Relaxed point defects in Mg4TeSe3 (P-43m)

Each is one defect in a periodic cell, named by the atoms that it adds and removes. Nearby atoms may have rearranged, and its site needn't be the most stable one. Unless it was free, the lattice is the bulk crystal's, which may come from another functional.

Mg in place of one Se atom (Mg25Se17Te6, charge +4), relaxed in r2SCAN+rVV10:
48
Lattice="-6.0554 -6.0554 6.0554 -6.0554 6.0554 6.0554 -6.0554 0 -12.1109" pbc="T T T"
Mg -8.054 1.115 -7.526
Se -8.983 3.107 -6.315
Te -6.049 -0.089 -6.222
Te -12.269 -0.142 -5.859
Te -12.117 5.962 -5.898
Se -9.177 -2.957 -5.813
Mg -10.526 1.859 -4.82
Mg -10.131 -4.926 -4.58
Mg -4.409 1.372 -4.556
Mg -7.564 -1.528 -4.404
Se -9.23 0.139 -3.197
Se -6.006 2.867 -3.239
Se -3.032 -0.153 -3.03
Mg -12.085 0.049 -3.032
Se -12.108 2.858 -3.025
Se -14.986 0.14 -2.88
Mg -7.635 1.719 -1.722
Mg -4.525 -1.677 -1.608
Mg -10.448 4.334 -1.6
Mg -13.704 1.824 -1.25
Mg -9.279 -0.97 -0.879
Te -11.933 -0.148 -0.205
Te -6.36 -0.168 -0.143
Se -9.033 2.959 0.01
Se -8.912 -3.258 0.053
Mg -13.544 -1.708 1.437
Mg -4.714 1.426 1.5
Mg -10.476 1.541 1.594
Mg -7.582 4.389 1.606
Mg -7.583 -1.804 1.751
Se -3.3 -0.246 2.953
Se -9.08 -0.121 3.032
Se -12.114 2.929 2.974
Se -14.874 -0.24 3.091
Se -6.045 2.936 3.073
Se -6.114 -3.197 3.228
Mg -10.591 -1.804 4.298
Mg -13.452 1.421 4.543
Mg -7.675 1.546 4.454
Mg -7.709 -4.688 4.554
Mg -4.627 -1.721 4.606
Se -9.255 -3.252 5.993
Se -9.121 2.955 6.042
Te -11.805 -0.16 6.189
Mg -8.881 -0.951 6.902
Mg -7.713 4.334 7.657
Mg -10.528 1.722 7.773
Mg -10.591 -1.515 10.44

Mg in place of one Se atom (Mg25Se17Te6, charge -2), relaxed in r2SCAN+rVV10:
48
Lattice="-6.0554 -6.0554 6.0554 -6.0554 6.0554 6.0554 -6.0554 0 -12.1109" pbc="T T T"
Se -8.902 -0.043 -9.189
Se -9.082 -3.031 -6.144
Te -6.112 -0.162 -5.891
Se -9.297 3.133 -5.684
Mg -10.798 -3.988 -4.428
Mg -7.788 -1.689 -4.377
Mg -10.622 1.421 -4.352
Mg -4.329 1.374 -4.436
Se -6.196 2.986 -3.308
Se -2.874 -0.169 -3.054
Se -12.142 3.006 -3.021
Se -9.242 -0.173 -2.891
Mg -13.407 -3.88 -2.724
Mg -10.925 -2.203 -1.863
Mg -16.324 -1.682 -1.711
Mg -7.678 1.485 -1.691
Mg -4.467 -1.616 -1.615
Mg -13.726 1.561 -1.62
Mg -10.597 4.488 -1.588
Mg -7.72 -4.427 -1.486
Te -12.175 -0.089 -0.054
Te -17.979 0.015 -0.091
Se -9.057 3.013 -0.104
Mg -12.849 -3.459 0.005
Te -5.939 0.094 -0.047
Se -9.14 -3.025 0.108
Mg -10.622 1.627 1.441
Mg -7.592 -1.517 1.489
Mg -4.135 1.715 1.528
Mg -7.514 4.349 1.484
Mg -13.987 -1.224 1.724
Se -5.985 -2.987 2.889
Se -9.073 0.103 2.868
Se -5.93 2.972 2.958
Se -12.148 2.971 3.069
Se -15.384 0.237 3.155
Mg -10.599 -1.55 4.121
Mg -7.484 -4.527 4.347
Mg -4.357 -1.552 4.354
Mg -7.545 1.547 4.386
Se -9.159 -3.037 5.574
Te -12.07 -0.051 5.934
Se -9.001 3.006 5.938
Te -6.061 -0.106 5.999
Mg -7.779 -1.83 7.478
Mg -10.478 1.602 7.519
Mg -7.516 4.465 7.495
Se -9.033 0.053 8.925

Mg in place of one Se atom (Mg25Se17Te6, charge +1, atomic moments summing to 0.3 μB), relaxed in r2SCAN+rVV10:
48
Lattice="-6.0554 -6.0554 6.0554 -6.0554 6.0554 6.0554 -6.0554 0 -12.1109" pbc="T T T"
Se -9.081 -0.106 -9.036
Mg -7.661 1.697 -7.77
Mg -10.462 -1.636 -7.505
Te -6.035 0.062 -6.188
Se -8.993 -3.12 -6.023
Se -9.131 2.97 -6.024
Te -12.031 -5.945 -5.855
Te -12.155 -0.194 -5.822
Mg -7.543 -1.576 -4.538
Mg -10.48 1.523 -4.381
Mg -13.607 4.42 -4.408
Mg -10.443 -4.288 -4.149
Mg -13.242 -2.183 -3.837
Se -15.076 -0.017 -3.08
Se -6.112 2.852 -3.108
Se -9.027 -0.105 -3.027
Se -2.963 -0.069 -2.957
Se -12.03 2.987 -2.967
Mg -10.452 -1.943 -1.797
Mg -7.539 -4.483 -1.577
Mg -4.415 -1.703 -1.541
Mg -16.537 -1.501 -1.468
Mg -7.62 1.442 -1.542
Mg -13.57 1.519 -1.534
Mg -10.436 4.442 -1.54
Te -11.969 -0.223 -0.108
Se -8.978 -3.101 0.066
Te -5.947 -0.048 0.065
Se -9.01 2.951 0.055
Mg -13.681 -1.629 1.531
Mg -10.462 -4.595 1.559
Mg -7.625 -1.566 1.624
Mg -10.503 1.456 1.571
Mg -7.583 4.432 1.611
Mg -4.371 1.567 1.657
Se -12.032 2.982 2.986
Se -15.011 -0.059 3.081
Se -5.929 3.078 3.067
Se -6.128 -2.957 3.196
Se -9.045 -0.045 3.237
Mg -10.67 -1.813 4.348
Mg -7.365 1.582 4.461
Mg -7.624 -4.522 4.584
Se -9.054 -2.935 6.112
Te -11.939 -0.026 6.116
Se -8.989 2.82 6.127
Mg -8.966 -0.272 6.35
Mg -10.627 1.735 7.883

Mg in place of one Se atom (Mg25Se17Te6, charge -1, atomic moments summing to 0.3 μB), relaxed in r2SCAN+rVV10:
48
Lattice="-6.0554 -6.0554 6.0554 -6.0554 6.0554 6.0554 -6.0554 0 -12.1109" pbc="T T T"
Mg -7.586 2.021 -8.44
Se -9.011 -3.082 -6.218
Te -6.144 0.043 -6.115
Se -8.995 3.037 -6.077
Te -12.002 -5.952 -5.993
Te -12.148 -0.178 -5.994
Mg -10.504 1.555 -4.576
Mg -7.77 -1.603 -4.521
Mg -4.31 1.26 -4.374
Mg -10.571 -4.069 -4.328
Se -6.123 -3.046 -3.09
Se -9.106 0.046 -3.057
Se -12.077 3.004 -3.119
Se -2.897 -0.22 -2.955
Mg -10.636 -1.973 -2.252
Mg -13.683 1.528 -1.741
Mg -7.647 1.598 -1.674
Mg -7.81 -4.379 -1.611
Mg -4.523 -1.682 -1.576
Mg -16.504 -1.541 -1.608
Mg -10.593 4.458 -1.593
Te -12.088 -0.128 -0.167
Te -6.051 0.029 -0.051
Se -9.087 3.023 -0.052
Mg -12.165 -3.113 0
Se -9.255 -3.06 0.103
Mg -7.693 -1.559 1.53
Mg -10.601 1.571 1.472
Mg -4.323 1.607 1.537
Mg -7.53 4.355 1.533
Mg -13.938 -1.329 1.586
Se -12.158 -3.035 2.761
Se -6.088 -3.032 2.922
Se -9.096 0.082 2.944
Se -3.011 -0.084 2.974
Se -5.969 2.969 3.043
Se -15.306 0.076 3.071
Mg -10.597 -1.533 4.259
Mg -7.574 -4.511 4.433
Mg -4.468 -1.636 4.411
Mg -7.565 1.501 4.486
Se -9.202 -3.046 5.752
Te -12.187 0.002 5.927
Se -9.049 2.981 6.005
Mg -10.565 1.568 7.545
Mg -7.602 4.477 7.558
Mg -7.779 -1.918 7.688
Se -9.118 0.013 8.95

Mg in place of one Te atom (Mg25Se18Te5, charge -2), loosely relaxed in r2SCAN+rVV10:
48
Lattice="-6.0554 -6.0554 6.0554 -6.0554 6.0554 6.0554 -6.0554 0 -12.1109" pbc="T T T"
Mg -7.088 -0.966 -9.83
Mg -7.646 1.596 -7.722
Te -6.136 -0.105 -6.166
Se -9.245 -3.185 -6.037
Se -8.98 2.935 -6.021
Mg -10.955 -5.34 -4.896
Mg -7.741 -1.687 -4.57
Mg -10.522 1.545 -4.509
Se -12.104 -3.175 -3.22
Se -3.183 0.079 -3.214
Se -6.066 -3.013 -3.066
Se -9.077 -0.056 -3.061
Se -6.08 3.012 -3.023
Se -11.989 2.874 -2.87
Mg -10.623 -1.663 -1.744
Mg -7.658 -4.473 -1.618
Mg -4.45 -1.506 -1.641
Mg -7.644 1.526 -1.592
Mg -10.42 4.428 -1.557
Mg -13.718 1.563 -1.523
Mg -16.132 -0.972 -1.124
Se -9.142 -3.007 -0.076
Te -12.104 -0.086 -0.016
Te -6.043 0.019 0.025
Se -8.994 3.005 0.057
Mg -10.682 -4.461 1.419
Mg -7.668 -1.593 1.536
Mg -10.558 1.569 1.538
Mg -13.733 -1.584 1.614
Mg -7.601 4.572 1.63
Mg -4.554 1.702 1.668
Se -6.093 -3.028 2.975
Se -9.115 -0.009 2.995
Se -15.131 -0.018 3.051
Se -3.247 0.07 3.158
Se -6.067 3.221 3.199
Mg -7.658 1.595 4.416
Mg -7.622 -4.592 4.513
Mg -4.545 -1.654 4.525
Mg -10.572 -1.562 4.477
Mg -6.823 5.101 5.512
Se -9.154 -3.01 6.037
Te -6.1 0.014 6.024
Se -8.94 3.2 5.968
Te -12.071 0.097 6.06
Mg -7.616 -1.634 7.579
Mg -10.418 1.727 7.578
Se -8.943 0.094 8.918

Mg in place of one Te atom (Mg25Se18Te5, charge -4, atomic moments summing to 0.5 μB), relaxed in r2SCAN+rVV10:
48
Lattice="-6.0554 -6.0554 6.0554 -6.0554 6.0554 6.0554 -6.0554 0 -12.1109" pbc="T T T"
Se -8.812 -0.073 -9.126
Mg -10.418 -1.412 -7.645
Mg -7.489 1.547 -7.648
Mg -10.674 4.315 -7.361
Se -9.188 -3.033 -6.062
Se -8.94 2.918 -5.992
Te -5.941 -0.044 -5.948
Mg -11.247 -4.82 -5.194
Mg -13.433 4.302 -4.655
Mg -7.67 -1.689 -4.481
Mg -10.513 1.534 -4.479
Mg -13.693 -1.414 -4.36
Se -12.103 -3.012 -3.094
Se -9.064 -0.04 -3.042
Se -6.189 -3.081 -2.947
Se -12.055 2.91 -2.939
Se -15.175 -0.067 -2.768
Se -2.848 0.432 -2.838
Mg -4.002 -1.873 -1.78
Mg -7.79 -4.571 -1.61
Mg -10.623 -1.529 -1.591
Mg -7.536 1.53 -1.626
Mg -10.458 4.452 -1.618
Mg -13.702 1.562 -1.448
Te -5.843 -0.117 -0.237
Se -9.123 -2.959 -0.055
Se -8.974 2.999 -0.128
Te -11.968 0.138 0.158
Mg -7.593 -1.46 1.428
Mg -4.216 1.39 1.423
Mg -13.718 -1.459 1.571
Mg -10.454 -4.346 1.668
Mg -10.206 1.925 1.893
Mg -7.819 4.206 2.049
Se -5.939 -2.707 2.913
Se -15.334 0.045 2.874
Se -5.73 2.757 2.93
Se -12.143 -2.924 3.02
Se -9.049 -0.093 3.049
Mg -7.803 1.934 4.299
Mg -10.67 -1.419 4.542
Mg -7.345 -3.747 4.764
Mg -6.972 5.718 5.116
Te -6.111 0.11 5.991
Se -9.195 -2.708 6.175
Te -12.396 -0.077 6.225
Se -9.196 2.728 6.365
Mg -10.712 1.377 7.889

Mg in place of one Te atom (Mg25Se18Te5, charge -1, atomic moments summing to 0.3 μB), relaxed in r2SCAN+rVV10:
48
Lattice="-6.0554 -6.0554 6.0554 -6.0554 6.0554 6.0554 -6.0554 0 -12.1109" pbc="T T T"
Mg -6.832 -0.722 -9.133
Se -9.282 0.105 -8.848
Mg -7.916 1.878 -7.543
Te -6.22 -0.026 -6.234
Se -9.318 -3.247 -5.99
Se -9.333 3.283 -5.987
Mg -10.99 -5.117 -4.717
Mg -7.771 -1.702 -4.593
Mg -10.598 1.636 -4.466
Se -3.077 0.011 -3.326
Se -12.216 -3.131 -3.1
Se -9.097 -0.027 -3.12
Se -6.048 2.978 -3.088
Se -12.021 2.904 -2.732
Mg -4.407 -1.563 -1.774
Mg -7.598 -4.493 -1.661
Mg -10.607 -1.635 -1.741
Mg -7.582 1.47 -1.646
Mg -13.777 1.498 -1.487
Mg -10.343 4.368 -1.417
Se -9.084 -3.015 -0.137
Te -5.957 -0.053 -0.069
Te -12.11 -0.109 -0.001
Se -8.917 2.907 0.062
Mg -1.208 -0.758 0.199
Mg -10.597 -4.458 1.371
Mg -7.601 -1.617 1.475
Mg -10.51 1.493 1.54
Mg -4.389 1.601 1.505
Mg -7.484 4.503 1.521
Mg -13.748 -1.573 1.639
Se -5.995 -3.053 2.901
Se -12.11 3.021 2.893
Se -9.01 -0.049 2.962
Se -5.912 3.11 2.987
Se -15.182 -0.033 3.092
Mg -7.398 -4.772 4.288
Mg -7.522 1.6 4.329
Mg -10.439 -1.66 4.419
Mg -4.579 -1.657 4.556
Se -8.891 3.171 5.845
Se -8.944 -3.14 5.907
Te -11.967 0.046 5.957
Te -6.114 0.021 6.084
Mg -10.332 1.726 7.473
Mg -7.693 -1.624 7.591
Se -9.076 0.059 8.988
Mg -10.847 -0.988 10.597

Mg in place of one Te atom (Mg25Se18Te5, charge -5, atomic moments summing to 0.2 μB), relaxed in r2SCAN+rVV10:
48
Lattice="-6.0554 -6.0554 6.0554 -6.0554 6.0554 6.0554 -6.0554 0 -12.1109" pbc="T T T"
Se -8.876 -0.109 -8.906
Mg -7.535 1.592 -7.573
Mg -10.478 -1.489 -7.519
Se -9.176 -3.102 -6.005
Se -9.022 3.032 -6.027
Te -5.955 -0.021 -5.924
Mg -11.383 -4.974 -5.261
Mg -7.665 -1.697 -4.465
Mg -10.525 1.615 -4.485
Mg -13.652 -1.451 -4.387
Se -12.114 -3.046 -3.069
Se -9.072 0 -3.068
Se -12.084 2.991 -2.966
Se -6.149 -3.068 -2.935
Se -2.895 0.469 -2.903
Se -15.063 -0.076 -2.792
Mg -3.907 -1.843 -1.678
Mg -7.769 -4.557 -1.609
Mg -10.63 -1.512 -1.622
Mg -7.544 1.561 -1.62
Mg -10.468 4.47 -1.602
Mg -13.655 1.594 -1.458
Te -5.848 -0.121 -0.289
Se -9.113 -2.92 -0.073
Se -8.966 3.033 -0.107
Te -11.935 0.16 0.154
Mg -3.956 1.212 1.279
Mg -7.578 -1.413 1.429
Mg -13.738 -1.413 1.546
Mg -10.476 -4.294 1.646
Mg -10.154 1.965 1.919
Mg -7.662 4.228 2.16
Se -5.632 2.556 2.774
Se -5.958 -2.692 2.927
Se -15.332 0.057 2.898
Se -12.163 -2.878 3.007
Se -9.022 -0.052 3.062
Mg -7.716 2.011 4.335
Mg -10.651 -1.385 4.538
Mg -4.693 4.347 4.451
Mg -7.363 -3.866 4.703
Mg -7.079 5.583 5.092
Te -6.102 0.132 6.037
Se -9.148 -2.702 6.118
Te -12.403 -0.085 6.225
Se -9.261 2.607 6.414
Mg -7.627 4.404 7.509
Mg -10.772 1.299 8.009

One interstitial Mg atom (Mg49Se36Te12, charge +2), relaxed in r2SCAN+rVV10:
97
Lattice="6.0554 12.1109 6.0554 6.0554 6.0554 -12.1109 -6.0554 12.1109 -6.0554" pbc="T T T"
Mg 1.329 19.795 -16.551
Mg 1.55 16.529 -13.663
Mg 4.473 25.863 -13.651
Mg 4.444 19.794 -13.437
Se 3.023 9.097 -12.103
Te 0.008 12.132 -12.116
Se 3.069 15.151 -12.129
Te 0.04 18.201 -12.137
Te 6.083 18.158 -12.082
Te 6.028 24.208 -12.13
Se 2.97 21.27 -12.037
Mg 1.591 13.715 -10.567
Mg -1.559 16.617 -10.574
Mg 4.432 10.571 -10.538
Mg 7.61 13.749 -10.521
Mg 4.476 16.607 -10.514
Mg 1.557 19.765 -10.48
Mg 7.637 19.759 -10.501
Mg 4.475 22.688 -10.473
Mg 7.622 25.764 -10.54
Se 3.019 6.076 -9.07
Se 3.011 12.153 -9.073
Se 0.03 15.182 -9.11
Se 6.042 15.168 -9.07
Se 3.033 18.188 -9.084
Se 9.081 18.174 -9.076
Se 6.054 21.21 -9.079
Se 3.025 24.261 -9.059
Se 6.071 27.259 -9.111
Se 5.981 9.159 -9.016
Se 9.024 12.19 -9.016
Mg -1.547 13.685 -7.81
Mg 1.668 10.446 -7.724
Mg 4.435 7.638 -7.601
Mg 7.594 10.587 -7.586
Mg 4.491 13.713 -7.631
Mg 1.599 16.619 -7.642
Mg 7.632 16.609 -7.621
Mg 4.482 19.765 -7.631
Mg 10.509 19.756 -7.631
Mg 7.63 22.648 -7.63
Mg 1.585 22.669 -7.624
Mg 4.486 25.829 -7.629
Se 3.038 3.052 -6.054
Te 0.042 12.081 -6.087
Se 3.044 15.179 -6.065
Te 0.028 18.205 -6.074
Te 6.053 18.189 -6.056
Te 12.085 18.152 -6.073
Se 3.031 21.208 -6.061
Te -0.005 6.054 -6.044
Se 3.011 9.097 -6.015
Te 6.029 12.156 -6.017
Se -2.992 15.12 -5.981
Se 9.066 15.164 -6.03
Mg 1.581 7.606 -4.461
Mg -1.558 10.361 -4.494
Mg 4.492 10.543 -4.458
Mg -1.518 13.641 -4.534
Mg 1.754 13.684 -4.487
Mg 7.63 13.715 -4.451
Mg 4.508 16.611 -4.47
Mg 10.507 16.604 -4.461
Mg 1.588 19.783 -4.477
Mg 7.631 19.751 -4.481
Mg 4.485 22.649 -4.506
Mg -1.609 16.849 -4.437
Se -2.994 12.196 -3.058
Se -0.075 15.12 -3.056
Se 0.008 3.016 -3.02
Se 3.064 6.051 -3.02
Se 0.022 9.064 -2.996
Se 6.046 9.106 -3.004
Se 3.044 12.11 -2.99
Se 6.05 15.159 -3.011
Se 3.014 18.164 -3.046
Se -0.003 21.201 -3.024
Se 6.041 21.201 -3.023
Se 3.017 24.217 -3.048
Mg 1.545 4.519 -1.642
Mg -1.568 7.594 -1.57
Mg 4.475 7.667 -1.567
Mg 1.593 10.532 -1.558
Mg 4.507 13.706 -1.556
Mg 7.633 16.599 -1.574
Mg 4.477 19.72 -1.589
Mg 1.571 22.645 -1.592
Mg 1.64 16.633 -1.531
Te 0.03 6.044 0.027
Se 3.029 9.093 0.014
Te 6.055 12.113 0.013
Se 3.022 15.129 0.004
Se 3.006 21.172 -0.02
Mg 4.476 10.549 1.591
Mg 7.633 13.706 1.551
Mg 4.476 16.581 1.584
Se 3.03 18.161 3.028
